Relaxed crystal structures

Mg16Zr32BN15 (R-3m), no spin, relaxed in r2SCAN:
{"group": "R-3m", "cell": {"a": 13.197, "c": 23.114}, "sites": [["Mg", "3a", 0, 0, 0], ["Mg", "9e", 0.5, 0, 0], ["Mg", "18f", 0.2518, 0, 0], ["Mg", "18h", 0.2498, 0.7502, -0.002], ["B", "3b", 0, 0, 0.5], ["N", "9d", 0.5, 0, 0.5], ["N", "18g", 0.25, 0, 0.5], ["N", "18h", 0.25, 0.75, 0.5014], ["Zr", "6c", 0, 0, 0.2181], ["Zr", "18h", 0.4996, 0.5004, 0.2199], ["Zr", "18h", 0.2478, 0.7522, 0.2211], ["Zr", "18h", 0.7501, 0.2499, 0.2207], ["Zr", "36i", 0.2488, 0, 0.2189]]}

Mg16Zr32CN16 (R3m), no spin, relaxed in r2SCAN:
{"group": "R3m", "cell": {"a": 13.136, "c": 23.169}, "sites": [["Mg", "3a", 0, 0, 0], ["Mg", "9b", 0.501, 0.499, 0.0016], ["Mg", "9b", 0.2533, 0.7467, 0.0001], ["Mg", "9b", 0.7506, 0.2494, 0.0028], ["Mg", "18c", 0.2505, -0.0015, 0.0009], ["C", "3a", 0, 0, 0.508], ["N", "3a", 0, 0, 0.3866], ["N", "9b", 0.4999, 0.5001, 0.5008], ["N", "9b", 0.2495, 0.7505, 0.5013], ["N", "9b", 0.7507, 0.2493, 0.4994], ["N", "18c", 0.2494, 0.0005, 0.5018], ["Zr", "3a", 0, 0, 0.2167], ["Zr", "9b", 0.4992, 0.5008, 0.221], ["Zr", "9b", 0.2489, 0.7511, 0.2228], ["Zr", "9b", 0.7501, 0.2499, 0.2207], ["Zr", "18c", 0.2489, 0.0003, 0.2208], ["Zr", "3a", 0, 0, 0.7819], ["Zr", "9b", 0.5006, 0.4994, 0.7818], ["Zr", "9b", 0.2496, 0.7504, 0.78], ["Zr", "9b", 0.7468, 0.2532, 0.7789], ["Zr", "18c", 0.251, 0.0009, 0.7819]]}

MgZr2N (R-3m), relaxed in PBEsol:
{"group": "R-3m", "cell": {"a": 3.263, "c": 22.937}, "sites": [["Mg", "3a", 0, 0, 0], ["Zr", "6c", 0, 0, 0.2196], ["N", "3b", 0, 0, 0.5]]}
